Relaxed surfaces of TaW (Pm-3m)

Miller indices refer to the conventional cell with roughly a = 3.2 Å. A slab's termination, or an adsorbate's site, needn't be the most stable one. Unless it was free, the lattice is the bulk crystal's, which may come from another functional.

A (110) slab (7 Ta and 7 W atoms), relaxed in r2SCAN:
14
Lattice="3.2266 0 0 0 4.563 0 0 0 28.5891" pbc="T T F"
Ta 0 0 7.497
W 1.613 2.282 7.509
W 1.613 0 9.722
Ta 0 2.282 9.732
Ta 0 0 12.018
W 1.613 2.282 12.015
W 1.613 0 14.295
Ta 0 2.282 14.295
Ta 0 0 16.571
W 1.613 2.282 16.575
W 1.613 0 18.867
Ta 0 2.282 18.857
Ta 0 0 21.092
W 1.613 2.282 21.08

A (310) slab (15 Ta and 15 W atoms), relaxed in r2SCAN:
30
Lattice="3.2266 0 0 0 10.2033 0 0 0 29.1846" pbc="T T F"
Ta 0 0.061 7.623
W 1.613 5.051 7.659
Ta 0 7.041 8.444
W 1.613 1.992 8.459
W 1.613 9.17 9.442
Ta 0 4.046 9.501
Ta 0 0.998 10.53
W 1.613 6.105 10.489
Ta 0 8.147 11.53
W 1.613 3.036 11.553
Ta 0 5.086 12.547
W 1.613 10.187 12.55
Ta 0 2.03 13.59
W 1.613 7.135 13.562
W 1.613 4.081 14.592
Ta 0 9.183 14.592
W 1.613 1.027 15.623
Ta 0 6.133 15.595
Ta 0 3.076 16.637
W 1.613 8.179 16.634
W 1.613 5.127 17.632
Ta 0 0.015 17.655
W 1.613 2.057 18.696
Ta 0 7.164 18.655
Ta 0 4.116 19.684
W 1.613 9.196 19.742
Ta 0 1.122 20.741
W 1.613 6.171 20.725
W 1.613 3.112 21.525
Ta 0 8.102 21.562

A (211) slab (12 Ta and 12 W atoms), relaxed in r2SCAN:
24
Lattice="4.563 0 0 0 5.5886 0 0 0 29.3896" pbc="T T F"
W 0 2.602 7.625
Ta 0 5.385 7.584
W 2.282 0.917 8.717
Ta 2.282 3.698 8.749
Ta 0 1.822 10.086
W 0 4.62 10.067
W 2.282 2.766 11.401
Ta 2.282 5.559 11.406
W 0 0.919 12.715
Ta 0 3.714 12.715
Ta 2.282 1.862 14.034
W 2.282 4.659 14.034
Ta 0 0 15.355
W 0 2.793 15.356
W 2.282 0.944 16.675
Ta 2.282 3.738 16.674
Ta 0 1.893 17.984
W 0 4.686 17.989
Ta 2.282 0.041 19.304
W 2.282 2.832 19.323
Ta 0 3.753 20.641
W 0 0.946 20.672
Ta 2.282 2.066 21.806
W 2.282 4.85 21.765

A (320) slab (30 Ta and 30 W atoms), relaxed in r2SCAN:
60
Lattice="3.2266 0 0 0 23.267 0 0 0 28.3233" pbc="T T F"
Ta 0 0.172 7.654
W 1.613 2.26 7.985
W 1.613 13.943 8.148
Ta 0 4.498 8.413
Ta 0 16.057 8.404
W 1.613 6.689 8.843
W 1.613 18.281 8.823
Ta 0 8.911 9.241
Ta 0 20.474 9.195
W 1.613 11.121 9.643
W 1.613 22.81 9.656
Ta 0 1.806 10.187
Ta 0 13.383 10.16
W 1.613 4.051 10.603
W 1.613 15.64 10.606
Ta 0 6.275 11.04
Ta 0 17.886 11.034
W 1.613 20.111 11.42
W 1.613 8.515 11.45
Ta 0 10.718 11.904
Ta 0 22.353 11.907
W 1.613 1.332 12.387
W 1.613 12.944 12.39
Ta 0 3.579 12.84
Ta 0 15.197 12.843
W 1.613 5.83 13.278
W 1.613 17.449 13.271
Ta 0 8.069 13.725
Ta 0 19.698 13.696
W 1.613 10.295 14.169
W 1.613 21.921 14.155
Ta 0 0.88 14.598
Ta 0 12.518 14.627
W 1.613 3.118 15.046
W 1.613 14.767 15.052
Ta 0 5.37 15.483
Ta 0 17.019 15.48
W 1.613 7.617 15.936
W 1.613 19.272 15.933
Ta 0 9.863 16.417
Ta 0 21.498 16.419
W 1.613 0.434 16.873
W 1.613 12.105 16.903
Ta 0 2.674 17.283
Ta 0 14.33 17.289
W 1.613 4.898 17.721
W 1.613 16.576 17.718
Ta 0 7.142 18.136
Ta 0 18.833 18.163
W 1.613 9.406 18.667
W 1.613 21.095 18.68
Ta 0 0.037 19.082
Ta 0 11.742 19.129
W 1.613 2.26 19.481
W 1.613 13.935 19.5
Ta 0 4.451 19.91
Ta 0 16.159 19.919
W 1.613 18.273 20.176
W 1.613 6.689 20.338
Ta 0 8.777 20.669

A (320) slab (15 Ta and 15 W atoms), relaxed in r2SCAN with the first 12 atoms held:
30
Lattice="3.2266 0 0 0 11.6335 0 0 0 27.8758" pbc="T T F"
W 1.613 8.501 11.477
Ta 0 10.739 11.924
W 1.613 1.342 12.372
Ta 0 3.58 12.819
W 1.613 5.817 13.267
Ta 0 8.054 13.714
W 1.613 10.291 14.162
Ta 0 0.895 14.609
W 1.613 3.132 15.057
Ta 0 5.369 15.504
W 1.613 7.607 15.951
Ta 0 9.844 16.399
Ta 0 0.162 7.648
W 1.613 2.246 7.967
Ta 0 4.484 8.392
W 1.613 6.674 8.819
Ta 0 8.862 9.234
W 1.613 11.179 9.663
Ta 0 1.806 10.173
W 1.613 4.05 10.582
Ta 0 6.267 11.029
W 1.613 0.431 16.867
Ta 0 2.658 17.28
W 1.613 4.911 17.727
Ta 0 7.172 18.191
W 1.613 9.446 18.656
Ta 0 0.011 19.071
W 1.613 2.225 19.468
Ta 0 4.453 19.917
W 1.613 6.557 20.194

A (221) slab (30 Ta and 30 W atoms), relaxed in r2SCAN:
60
Lattice="4.563 0 0 0 13.6891 0 0 0 31.0328" pbc="T T F"
W 0 0.903 7.79
Ta 2.282 2.435 8.084
Ta 0 9.192 8.225
W 0 3.829 8.605
W 2.282 10.697 8.624
Ta 2.282 5.363 9.084
Ta 0 12.135 9.086
W 2.282 0.06 9.442
W 0 6.812 9.611
Ta 2.282 8.355 10.072
Ta 0 1.55 10.209
W 2.282 3.07 10.681
W 0 9.885 10.686
Ta 0 4.587 11.225
Ta 2.282 11.422 11.198
W 2.282 6.096 11.742
W 0 12.937 11.734
Ta 2.282 0.764 12.296
Ta 0 7.611 12.292
W 2.282 9.128 12.818
W 0 2.286 12.85
Ta 2.282 3.809 13.377
Ta 0 10.654 13.36
W 0 5.327 13.904
W 2.282 12.171 13.899
Ta 2.282 6.841 14.442
Ta 0 13.684 14.436
W 2.282 1.518 14.982
W 0 8.364 14.973
Ta 0 3.041 15.533
Ta 2.282 9.888 15.5
W 2.282 4.564 16.059
W 0 11.411 16.05
Ta 0 6.087 16.591
Ta 2.282 12.934 16.596
W 0 0.758 17.134
W 2.282 7.602 17.128
Ta 2.282 2.275 17.673
Ta 0 9.119 17.656
W 0 3.801 18.215
W 2.282 10.643 18.182
Ta 2.282 5.318 18.741
Ta 0 12.165 18.737
W 0 6.833 19.291
W 2.282 13.681 19.299
Ta 0 1.507 19.834
Ta 2.282 8.341 19.808
W 2.282 3.044 20.347
W 0 9.859 20.351
Ta 2.282 11.378 20.824
Ta 0 4.574 20.96
W 2.282 6.117 21.422
W 0 12.869 21.591
Ta 2.282 0.794 21.947
Ta 0 7.566 21.949
W 0 2.232 22.409
W 2.282 9.099 22.428
Ta 2.282 3.736 22.808
Ta 0 10.494 22.949
W 2.282 12.026 23.243

A (210) slab (22 Ta and 22 W atoms), relaxed in r2SCAN:
44
Lattice="3.2266 0 0 0 14.4296 0 0 0 30.7726" pbc="T T F"
Ta 0 0.096 7.666
W 1.613 2.126 8.232
W 1.613 9.25 8.404
Ta 0 4.304 8.889
Ta 0 11.406 8.885
W 1.613 6.459 9.539
W 1.613 13.676 9.591
Ta 0 1.447 10.373
Ta 0 8.605 10.374
W 1.613 3.624 11.04
W 1.613 10.796 11.028
Ta 0 5.747 11.749
Ta 0 12.972 11.781
W 1.613 0.712 12.508
W 1.613 7.903 12.522
Ta 0 2.882 13.235
Ta 0 10.086 13.22
W 1.613 5.05 13.937
W 1.613 12.256 13.934
Ta 0 7.21 14.675
Ta 0 14.425 14.66
W 1.613 2.164 15.386
W 1.613 9.379 15.386
Ta 0 4.334 16.112
Ta 0 11.549 16.098
W 1.613 6.503 16.838
W 1.613 13.708 16.836
Ta 0 1.447 17.538
Ta 0 8.672 17.553
W 1.613 3.617 18.264
W 1.613 10.855 18.251
Ta 0 5.786 18.992
Ta 0 13.012 19.024
W 1.613 0.705 19.733
W 1.613 7.963 19.745
Ta 0 2.882 20.4
Ta 0 10.153 20.399
W 1.613 5.082 21.182
W 1.613 12.3 21.233
Ta 0 0.025 21.884
Ta 0 7.353 21.888
W 1.613 9.509 22.369
W 1.613 2.203 22.541
Ta 0 4.233 23.107
